Relaxed structures from a DFT study of interstitial H near the interface of Si3N4 on Si(001)

They can include metastable forms and reference structures, such as a clean host or a free molecule. Learned potentials proposed many of the starting structures, and made any amorphous part.

A periodic cell (H19N72Si163, charge -1), relaxed in r2SCAN:
254
Lattice="11.5491 0 0 0 11.5491 0 0.5542 0.4135 28.1478" pbc="T T T"
H 7.236 2.546 -0.002
Si 6.545 8.942 0.037
N 6.894 3.512 0.063
N 6.543 10.63 0.129
N 11.426 4.977 0.179
H 0.097 5.962 0.274
N 4.07 3.883 0.5
N 4.15 0.233 0.581
Si 9.712 0.45 0.817
Si 9.916 4.548 1.004
Si 9.704 8.471 0.963
Si 2.505 3.417 1.167
Si 5.664 3.769 1.237
Si 2.546 11.5 1.239
Si 2.812 7.694 1.33
Si 5.636 11.404 1.414
Si 5.207 7.817 1.548
Si 9.96 2.36 2.234
Si 2.132 5.63 2.346
Si 9.765 6.389 2.386
Si 5.888 5.793 2.517
Si 9.626 10.194 2.494
Si 6.002 1.891 2.599
Si 2.165 9.613 2.576
Si 2.271 1.774 2.73
Si 5.708 9.664 2.931
Si 8.041 2.143 3.745
Si 0.188 6.042 3.7
Si 0.201 2.132 3.798
Si 7.872 6.044 3.782
Si 0.099 9.866 3.769
Si 3.968 5.757 3.895
Si 7.817 9.835 3.959
Si 4.151 1.906 4.073
Si 3.836 9.716 4.226
Si 0.181 4.097 5.114
Si 7.927 4.069 5.124
Si 0.17 7.909 5.145
Si 0.164 0.206 5.199
Si 7.894 0.251 5.24
Si 4.048 3.911 5.307
Si 3.951 7.683 5.325
Si 7.849 7.876 5.252
Si 4.008 0.099 5.508
Si 9.827 4.048 6.522
Si 9.811 0.162 6.61
Si 2.062 4.019 6.566
Si 6.019 4.019 6.568
Si 2.022 7.834 6.618
Si 5.928 7.827 6.609
Si 9.81 7.848 6.556
Si 2.011 0.187 6.695
Si 6.014 0.168 6.698
Si 9.811 2.139 7.92
Si 9.812 5.938 7.94
Si 2.038 2.141 7.989
Si 5.976 2.135 7.986
Si 2.054 5.919 7.963
Si 5.966 5.919 7.966
Si 5.973 9.741 7.986
Si 2.068 9.753 7.98
Si 9.808 9.752 7.959
Si 4.006 2.145 9.298
Si 7.91 2.139 9.32
Si 4.007 5.946 9.29
Si 7.887 5.938 9.316
Si 11.711 5.921 9.341
Si 7.886 9.726 9.347
Si 4.018 9.763 9.312
Si 11.686 2.141 9.352
Si 11.718 9.731 9.357
Si 4.016 0.175 10.597
Si 7.892 0.173 10.604
Si 11.717 0.164 10.626
Si 3.997 4.061 10.684
Si 7.881 4.057 10.718
Si 11.716 4.051 10.745
Si 4.014 7.835 10.703
Si 7.873 7.807 10.746
Si 11.728 7.805 10.751
Si 5.95 0.214 11.922
Si 2.103 0.196 11.958
Si 5.914 4.077 12.045
Si 9.801 11.661 11.964
Si 2.111 4.072 12.101
Si 9.798 4.063 12.093
Si 2.119 7.822 12.126
Si 5.917 7.819 12.103
Si 9.798 7.773 12.111
Si 9.811 2.049 13.262
Si 5.883 2.118 13.312
Si 2.074 9.849 13.33
Si 5.977 9.863 13.276
Si 2.148 2.094 13.353
Si 9.797 9.75 13.353
Si 2.142 5.923 13.607
Si 5.881 5.904 13.563
Si 9.804 5.909 13.596
Si 7.859 2.007 14.519
Si 11.73 2.019 14.592
Si 4.047 10.017 14.57
Si 7.864 9.73 14.675
Si 11.707 9.774 14.713
Si 4.028 2.188 14.79
Si 7.813 5.837 14.92
Si 11.764 5.921 14.991
Si 4.028 5.92 15.12
Si 7.853 11.712 15.919
Si 4.12 8.219 15.972
Si 11.642 11.722 16.018
Si 4.016 0.275 16.125
Si 7.88 3.727 16.064
Si 11.726 3.786 16.096
Si 7.777 7.859 16.145
Si 11.84 7.978 16.247
Si 4.003 3.798 16.576
H 9.613 9.785 17.12
Si 9.684 0.673 17.283
Si 9.807 3.148 17.281
Si 9.743 8.299 17.313
Si 2.359 8.683 17.396
Si 6.034 11.692 17.387
Si 1.992 11.787 17.397
Si 5.912 8.523 17.459
Si 6.19 3.197 17.626
Si 1.815 3.307 17.734
N 6.078 10.124 18.175
N 2.107 10.25 18.255
N 6.293 1.539 18.449
N 1.631 1.639 18.474
N 2.773 7.429 18.531
N 5.661 7.364 18.722
H 6.387 6.656 18.79
N 9.819 3.993 18.864
N 6.67 4.324 18.906
N 1.347 4.521 18.937
H 11.593 7.178 18.894
H 6.795 10.086 18.91
N 4.021 5.098 19.396
Si 4.183 6.833 19.399
N 11.133 9.89 19.444
Si 9.927 11.152 19.402
Si 1.364 7.332 19.536
Si 9.819 8.716 19.621
Si 8.238 4.064 19.662
Si 11.344 4.247 19.761
Si 1.25 10.151 19.799
Si 0.789 1.365 20.048
Si 5.377 4.298 20.137
N 8.743 10.08 20.117
N 10.672 0.871 20.212
Si 6.418 1.688 20.219
Si 2.491 4.894 20.262
H 10.053 1.651 20.405
N 1.651 8.73 20.532
N 7.827 2.624 20.604
N 0.509 2.919 20.65
N 5.101 2.708 20.672
N 1.753 6.329 20.81
N 1.599 11.543 20.808
H 3.993 10.288 20.889
N 9.285 7.76 20.979
N 8.42 5.045 21.069
H 6.088 8.649 21.096
N 4.167 7.178 21.162
N 10.966 5.06 21.273
N 5.996 0.584 21.515
H 6.563 5.804 21.504
Si 2.588 7.721 21.534
N 5.826 5.116 21.568
Si 8.338 9.22 21.6
Si 9.609 6.154 21.684
N 6.612 9.243 21.737
N 3.126 4.391 21.798
N 3.986 10.438 21.899
Si 11.249 3.461 22.037
Si 8.306 3.593 21.989
Si 4.878 1.826 22.158
Si 4.352 5.697 22.194
Si 5.697 10.597 22.306
Si 2.653 11.518 22.252
N 3.162 1.624 22.381
N 9.784 2.755 22.365
H 11.599 8.791 22.516
H 11.014 11.55 22.803
Si 2.535 3.184 22.892
N 11.307 7.97 23.033
N 2.386 8.124 23.095
N 0.83 3.086 23.222
N 8.961 9.547 23.222
N 9.29 6.423 23.408
N 8.014 3.824 23.7
H 0.625 5.14 23.68
N 5.424 2.063 23.819
Si 9.824 8.088 23.822
N 2.087 10.879 23.813
N 10.876 11.526 23.812
N 8.215 0.963 23.871
Si 9.119 2.422 23.904
N 4.373 5.888 23.853
Si 1.108 7.428 23.954
N 6.05 10.848 24.014
N 1.265 5.782 24.097
Si 9.21 11.088 24.179
H 4.411 7.918 24.289
Si 2.647 9.277 24.302
N 3.068 3.652 24.418
Si 6.574 0.916 24.453
Si 8.413 5.337 24.491
N 4.287 8.852 24.678
Si 2.799 5.491 24.839
Si 0.778 11.565 24.784
Si 12.022 2.794 24.862
N 7.078 6.302 24.923
Si 5.538 5.6 25.019
N 10.3 2.536 25.058
Si 4.426 2.855 25.071
H 2.856 6.93 25.163
N 1.334 8.533 25.285
Si 5.539 9.786 25.288
N 1.298 1.499 25.537
N 10.07 8.407 25.549
N 5.301 4.109 25.825
N 8.781 10.834 25.853
N 11.954 4.065 25.979
N 9.127 4.891 26.022
N 6.573 1.024 26.201
Si 11.618 9.081 26.247
N 11.825 10.765 26.163
N 3.911 1.756 26.32
Si 10.317 3.724 26.262
N 6.964 8.834 26.299
Si 8.792 9.221 26.35
Si 6.761 7.06 26.464
N 4.744 10.602 26.528
N 2.841 5.188 26.62
N 5.193 6.488 26.581
Si 5.026 0.662 26.998
Si 2.299 1.706 26.955
H 4 10.079 26.969
Si 7.989 11.933 27.035
Si 4.469 5.01 27.093
Si 1.426 4.508 27.232
H 10.182 3.24 27.635
Si 8.594 5.079 27.688
N 7.782 6.571 27.721
Si 11.991 11.078 27.84
N 9.031 1.299 27.919
N 2.021 3.099 28.038
N 11.587 9.256 28.025
N 2.045 11.844 27.993
H 8.376 7.299 28.105
H 2.979 8.296 28.05
N 8.83 9.001 28.065

A periodic cell (H19N72Si163, charge -1), relaxed in r2SCAN:
254
Lattice="11.5491 0 0 0 11.5491 0 0.5542 0.4135 28.1478" pbc="T T T"
N 6.909 3.491 0.034
Si 6.568 8.938 0.031
N 11.39 5.026 0.095
N 6.575 10.627 0.126
H 0.11 5.983 0.287
H 3.411 5.981 0.274
N 4.069 3.742 0.411
N 4.162 0.195 0.58
Si 9.727 0.449 0.803
Si 9.911 4.56 0.967
Si 9.723 8.459 0.964
Si 2.519 3.391 1.108
Si 5.631 3.714 1.163
Si 2.55 11.496 1.239
Si 2.798 7.652 1.292
Si 5.65 11.389 1.413
Si 5.199 7.817 1.525
Si 9.966 2.366 2.215
Si 2.11 5.633 2.324
Si 9.763 6.38 2.378
Si 5.861 5.765 2.454
Si 9.637 10.193 2.484
Si 6.002 1.888 2.577
Si 2.162 9.601 2.554
Si 2.257 1.782 2.698
Si 5.711 9.65 2.919
Si 8.039 2.143 3.725
Si 0.182 6.034 3.7
Si 7.844 6.034 3.743
Si 0.197 2.137 3.787
Si 0.111 9.875 3.761
Si 3.955 5.757 3.857
Si 7.82 9.832 3.943
Si 4.142 1.914 4.041
Si 3.827 9.723 4.203
Si 0.171 4.096 5.111
Si 7.92 4.07 5.104
Si 0.161 7.913 5.131
Si 0.156 0.211 5.191
Si 7.891 0.252 5.223
Si 7.842 7.866 5.226
Si 4.042 3.916 5.281
Si 3.942 7.684 5.296
Si 4.001 0.107 5.482
Si 6.011 4.02 6.548
Si 9.816 4.047 6.513
Si 9.801 7.846 6.54
Si 9.803 0.167 6.601
Si 2.06 4.021 6.553
Si 2.018 7.835 6.6
Si 5.919 7.827 6.586
Si 2.009 0.192 6.68
Si 6.006 0.175 6.678
Si 9.801 2.141 7.913
Si 5.96 5.922 7.948
Si 9.805 5.94 7.93
Si 9.798 9.754 7.945
Si 2.034 2.144 7.977
Si 5.971 2.138 7.972
Si 2.05 5.922 7.95
Si 5.964 9.744 7.965
Si 2.062 9.755 7.965
Si 4.002 2.147 9.288
Si 7.9 2.142 9.314
Si 11.68 2.143 9.341
Si 4.003 5.949 9.279
Si 7.879 5.941 9.305
Si 11.706 5.924 9.33
Si 7.876 9.73 9.334
Si 11.711 9.735 9.344
Si 4.013 9.766 9.299
Si 4.012 0.178 10.588
Si 7.884 0.175 10.598
Si 11.71 0.167 10.618
Si 3.993 4.064 10.675
Si 7.874 4.061 10.71
Si 11.71 4.054 10.737
Si 4.01 7.839 10.693
Si 7.865 7.811 10.735
Si 11.721 7.809 10.741
Si 5.944 0.217 11.918
Si 2.098 0.199 11.95
Si 5.909 4.08 12.039
Si 9.793 11.666 11.961
Si 2.106 4.074 12.092
Si 9.791 4.066 12.087
Si 2.114 7.825 12.117
Si 5.912 7.823 12.096
Si 9.79 7.778 12.104
Si 2.143 2.097 13.348
Si 5.879 2.122 13.309
Si 9.802 2.054 13.263
Si 2.07 9.851 13.326
Si 5.972 9.866 13.273
Si 9.791 9.754 13.35
Si 2.137 5.927 13.598
Si 5.878 5.908 13.557
Si 9.798 5.913 13.591
Si 7.85 2.016 14.527
Si 11.725 2.02 14.589
Si 4.043 10.019 14.569
Si 7.859 9.737 14.675
Si 11.704 9.776 14.711
Si 4.024 2.191 14.788
Si 7.807 5.842 14.92
Si 11.759 5.923 14.985
Si 4.024 5.924 15.113
Si 7.848 11.718 15.925
Si 4.12 8.22 15.972
Si 11.64 11.723 16.018
Si 4.014 0.278 16.123
Si 7.868 3.737 16.076
Si 11.723 3.788 16.093
Si 7.772 7.866 16.145
Si 11.838 7.977 16.245
Si 4 3.804 16.572
H 9.612 9.789 17.125
Si 9.683 0.678 17.285
Si 9.803 3.153 17.279
Si 9.741 8.302 17.31
Si 2.36 8.679 17.396
Si 6.029 11.702 17.393
Si 1.993 11.787 17.395
Si 5.909 8.528 17.464
Si 6.176 3.216 17.648
Si 1.816 3.312 17.73
N 6.072 10.131 18.181
N 2.113 10.248 18.254
N 6.278 1.55 18.46
N 1.634 1.641 18.474
N 2.777 7.43 18.541
N 5.66 7.37 18.732
H 6.387 6.663 18.798
N 9.819 4 18.863
N 6.661 4.338 18.941
N 1.352 4.529 18.935
H 11.592 7.177 18.899
H 6.797 10.093 18.91
N 4.03 5.097 19.432
Si 4.186 6.83 19.409
N 11.137 9.893 19.438
Si 9.933 11.158 19.405
Si 1.363 7.328 19.539
Si 9.826 8.717 19.618
Si 8.24 4.068 19.665
Si 11.346 4.249 19.753
Si 1.252 10.152 19.793
Si 0.796 1.369 20.048
N 8.755 10.081 20.125
N 10.682 0.873 20.22
Si 6.426 1.691 20.227
Si 5.385 4.31 20.195
Si 2.487 4.889 20.271
H 10.063 1.651 20.424
N 1.643 8.731 20.54
N 7.846 2.616 20.6
N 0.522 2.928 20.648
N 5.125 2.716 20.712
N 1.76 6.331 20.815
N 1.607 11.54 20.803
H 4.026 10.281 20.859
N 9.3 7.76 20.98
N 8.412 5.045 21.078
H 6.12 8.654 21.073
N 4.169 7.178 21.176
N 10.968 5.067 21.261
N 6.012 0.578 21.522
Si 2.592 7.728 21.526
H 6.535 5.808 21.612
Si 8.356 9.218 21.605
N 5.796 5.119 21.662
Si 9.613 6.15 21.68
N 6.631 9.231 21.739
N 3.111 4.374 21.816
N 4.005 10.408 21.872
Si 11.271 3.486 22.041
Si 8.325 3.582 21.984
Si 4.911 1.819 22.187
Si 4.3 5.711 22.227
Si 2.674 11.486 22.231
Si 5.712 10.585 22.301
N 3.194 1.584 22.369
N 9.809 2.764 22.364
H 11.61 8.793 22.515
H 11.039 11.559 22.795
Si 2.53 3.114 22.858
N 11.32 7.974 23.038
N 2.418 8.088 23.105
N 0.84 3.038 23.211
N 8.978 9.538 23.23
N 9.314 6.411 23.411
N 8.017 3.798 23.688
N 5.459 2.072 23.843
Si 9.834 8.08 23.829
N 2.109 10.844 23.796
N 10.904 11.518 23.804
N 8.233 0.944 23.855
Si 9.126 2.407 23.892
N 4.222 5.957 23.916
Si 1.119 7.424 23.925
N 6.059 10.845 24.004
N 1.372 5.783 24.064
Si 9.241 11.084 24.18
H 4.438 7.91 24.275
Si 2.682 9.253 24.306
N 3.087 3.534 24.399
Si 6.596 0.903 24.454
H 0.611 5.275 24.508
Si 8.398 5.317 24.465
N 4.32 8.848 24.652
Si 12.003 2.748 24.838
Si 2.842 5.213 24.763
N 7.056 6.286 24.848
Si 0.812 11.542 24.77
N 10.294 2.504 25.061
Si 4.495 2.863 25.135
Si 5.488 5.635 25.052
N 1.419 8.436 25.314
Si 5.573 9.777 25.28
N 1.304 1.483 25.525
N 10.115 8.399 25.549
N 11.948 4.091 25.891
N 5.204 4.208 25.869
N 8.842 10.848 25.859
N 9.12 4.874 25.995
N 11.906 10.711 26.142
N 6.593 1.004 26.198
Si 10.314 3.719 26.239
N 3.937 1.719 26.312
N 7.023 8.862 26.253
Si 11.681 9.033 26.257
Si 6.797 7.102 26.38
Si 8.842 9.233 26.352
N 2.76 5.417 26.479
N 5.201 6.651 26.459
N 4.772 10.57 26.529
Si 2.321 1.717 26.93
Si 5.044 0.631 27.004
H 4.062 10.023 26.997
Si 8.015 11.935 27.037
Si 1.415 4.591 27.152
Si 4.335 5.402 27.285
H 10.264 3.252 27.622
N 7.781 6.573 27.649
Si 8.579 5.075 27.66
Si 12.013 11.073 27.821
N 9.049 1.322 27.909
N 2.047 3.177 27.91
N 11.609 9.245 28.023
N 2.047 11.879 27.989
H 7.837 2.947 28.135
H 8.359 7.29 28.075
H 2.891 8.375 28.057
N 8.853 8.989 28.059

A periodic cell (H19N72Si163, charge +1), relaxed in r2SCAN:
254
Lattice="11.5491 0 0 0 11.5491 0 0.5542 0.4135 28.1478" pbc="T T T"
N 6.974 3.543 0.02
N 11.476 5.082 0.068
Si 6.59 8.967 0.052
N 6.531 10.659 0.093
H 7.46 6.675 0.322
N 4.146 3.786 0.379
H 0.302 5.941 0.449
N 4.168 0.202 0.572
Si 9.739 0.451 0.789
Si 9.983 4.579 0.954
Si 9.746 8.478 0.953
Si 2.592 3.438 1.083
Si 5.722 3.772 1.186
Si 2.553 11.508 1.226
Si 2.854 7.74 1.32
Si 5.658 11.415 1.424
Si 5.237 7.829 1.524
Si 10.001 2.376 2.195
Si 2.2 5.659 2.313
Si 9.815 6.4 2.358
Si 5.919 5.798 2.487
Si 9.673 10.203 2.478
Si 6.036 1.913 2.573
Si 2.18 9.635 2.574
Si 2.283 1.813 2.668
Si 5.753 9.664 2.925
Si 8.075 2.157 3.719
Si 0.236 6.044 3.676
Si 0.227 2.149 3.771
Si 7.91 6.049 3.753
Si 0.127 9.883 3.771
Si 4.011 5.771 3.877
Si 7.859 9.852 3.944
Si 4.166 1.933 4.026
Si 3.87 9.739 4.207
Si 0.207 4.106 5.097
Si 7.957 4.078 5.104
Si 0.198 7.915 5.129
Si 0.192 0.227 5.188
Si 7.926 0.268 5.222
Si 7.883 7.884 5.228
Si 4.069 3.922 5.286
Si 3.976 7.703 5.305
Si 4.027 0.128 5.476
Si 6.042 4.028 6.547
Si 9.851 4.059 6.508
Si 9.836 7.849 6.543
Si 9.837 0.178 6.598
Si 2.085 4.028 6.552
Si 2.047 7.84 6.603
Si 5.956 7.835 6.587
Si 2.038 0.202 6.679
Si 6.034 0.187 6.671
Si 9.829 2.15 7.91
Si 5.983 5.928 7.949
Si 9.829 5.945 7.934
Si 9.827 9.761 7.941
Si 5.993 2.145 7.97
Si 2.056 2.152 7.977
Si 2.071 5.926 7.952
Si 2.086 9.763 7.963
Si 5.987 9.754 7.962
Si 7.923 2.147 9.309
Si 11.703 2.148 9.341
Si 4.023 2.151 9.287
Si 7.898 5.943 9.307
Si 11.728 5.926 9.333
Si 4.023 5.95 9.28
Si 0.186 9.738 9.343
Si 7.899 9.734 9.328
Si 4.033 9.77 9.298
Si 4.023 0.181 10.588
Si 7.898 0.178 10.593
Si 11.726 0.17 10.614
Si 4.007 4.063 10.677
Si 7.886 4.06 10.712
Si 11.726 4.053 10.739
Si 4.022 7.841 10.693
Si 7.877 7.815 10.734
Si 11.739 7.811 10.742
Si 5.955 0.215 11.915
Si 2.107 0.201 11.952
Si 5.918 4.074 12.042
Si 9.807 11.664 11.953
Si 2.119 4.07 12.096
Si 9.804 4.06 12.085
Si 2.128 7.825 12.123
Si 5.92 7.824 12.099
Si 9.804 7.775 12.1
Si 9.811 2.045 13.259
Si 5.881 2.113 13.313
Si 9.798 9.752 13.341
Si 2.077 9.855 13.327
Si 5.97 9.868 13.278
Si 2.144 2.094 13.358
Si 2.143 5.918 13.602
Si 5.876 5.902 13.557
Si 9.804 5.907 13.585
Si 7.858 1.998 14.519
Si 11.722 2.021 14.6
Si 4.04 10.027 14.583
Si 7.865 9.729 14.664
Si 11.706 9.777 14.704
Si 4.024 2.172 14.797
Si 7.809 5.83 14.907
Si 11.76 5.914 14.985
Si 4.022 5.91 15.122
Si 7.847 11.7 15.923
Si 4.101 8.214 15.967
Si 11.638 11.718 16.022
Si 7.869 3.722 16.059
Si 11.694 3.786 16.113
Si 7.762 7.851 16.125
Si 4.007 0.278 16.164
Si 11.829 7.973 16.232
Si 3.99 3.765 16.59
H 9.602 9.782 17.142
Si 9.679 0.671 17.284
Si 9.771 3.142 17.301
Si 9.728 8.289 17.284
Si 5.899 8.503 17.441
Si 2.332 8.676 17.391
Si 6.041 11.664 17.409
Si 1.964 11.782 17.429
Si 6.205 3.153 17.631
Si 1.769 3.282 17.752
N 6.073 10.09 18.19
N 2.087 10.236 18.282
N 6.347 1.502 18.487
N 1.552 1.625 18.529
N 2.732 7.428 18.549
H 6.353 6.591 18.73
N 5.641 7.315 18.686
N 9.759 3.954 18.916
N 6.667 4.256 18.942
H 11.553 7.175 18.928
H 6.815 10.044 18.899
N 1.287 4.478 18.981
N 3.969 5.069 19.384
Si 4.158 6.806 19.352
Si 9.887 11.143 19.403
N 11.101 9.889 19.464
Si 1.33 7.328 19.555
Si 9.806 8.696 19.584
Si 8.21 4.021 19.764
Si 11.278 4.227 19.78
Si 1.215 10.141 19.801
Si 0.698 1.359 20.092
Si 5.327 4.241 20.09
N 8.705 10.046 20.095
Si 6.427 1.664 20.246
N 10.579 0.837 20.32
Si 2.445 4.883 20.251
H 9.961 1.642 20.37
N 1.599 8.727 20.581
N 5.068 2.657 20.668
N 11.912 2.904 20.722
N 7.789 2.627 20.78
N 1.744 6.327 20.828
N 1.535 11.53 20.832
H 4.001 10.231 20.883
N 9.3 7.756 20.979
N 8.362 5.055 21.13
N 4.162 7.18 21.122
H 6.101 8.618 21.085
N 10.926 5.112 21.271
H 6.539 5.757 21.398
N 5.982 0.536 21.521
N 5.772 5.103 21.488
Si 2.595 7.722 21.519
Si 8.334 9.181 21.563
Si 9.555 6.157 21.674
N 3.095 4.358 21.791
N 6.614 9.191 21.757
N 3.975 10.389 21.893
Si 4.864 1.77 22.139
Si 11.189 3.592 22.103
Si 4.322 5.703 22.099
Si 8.094 3.688 22.185
Si 2.63 11.463 22.213
H 11.652 8.577 22.317
Si 5.696 10.553 22.306
N 3.151 1.562 22.387
N 9.665 3.065 22.674
H 10.957 11.526 22.726
Si 2.508 3.112 22.835
N 11.387 7.98 23.092
N 2.494 8.056 23.12
N 0.815 3.087 23.225
N 9.003 9.488 23.197
N 9.301 6.458 23.413
N 7.39 4.301 23.657
N 10.771 11.796 23.701
N 8.259 0.862 23.801
Si 9.687 1.788 23.787
N 5.46 2.033 23.793
N 4.474 5.8 23.804
Si 9.883 8.069 23.826
N 2.038 10.801 23.77
Si 1.187 7.417 23.945
N 6.081 10.809 24.009
N 1.538 5.79 24.095
H 4.534 7.913 24.216
Si 9.094 10.929 24.175
Si 2.72 9.236 24.321
Si 6.615 0.881 24.421
N 3.105 3.508 24.404
Si 5.985 5.098 24.448
Si 8.402 5.476 24.524
H 0.822 5.244 24.578
Si 3.052 5.205 24.642
N 4.353 8.79 24.699
Si 0.83 11.584 24.756
Si 0.548 2.785 24.872
N 7.012 6.337 25.035
N 10.418 2.385 25.142
Si 4.508 2.762 25.091
Si 5.606 9.741 25.315
N 1.466 8.414 25.355
N 1.404 1.488 25.482
N 10.131 8.378 25.543
N 5.319 4.148 25.73
N 8.793 10.756 25.841
N 11.972 4.129 25.897
N 9.16 4.847 25.943
N 11.848 10.732 26.073
N 6.623 1.004 26.155
Si 10.319 3.671 26.212
Si 11.684 9.039 26.242
N 3.995 1.702 26.315
N 6.976 8.833 26.309
Si 8.813 9.133 26.383
N 2.92 5.454 26.458
Si 6.669 7.055 26.543
N 4.742 10.572 26.496
H 2.858 6.472 26.596
Si 2.38 1.695 26.919
Si 5.101 0.599 27.012
Si 8.025 11.914 27.019
Si 4.692 5.109 27.061
N 5.186 6.669 27.109
H 4.125 9.999 27.058
Si 1.445 4.586 27.155
H 10.268 3.233 27.599
Si 8.679 5.105 27.631
N 7.977 6.633 27.572
N 2.166 3.209 27.832
Si 11.997 11.091 27.783
N 9.076 1.295 27.863
N 11.628 9.275 27.989
N 2.051 11.881 27.958
H 7.871 2.988 28.112
H 2.986 8.366 28.051
N 8.869 9.061 28.086
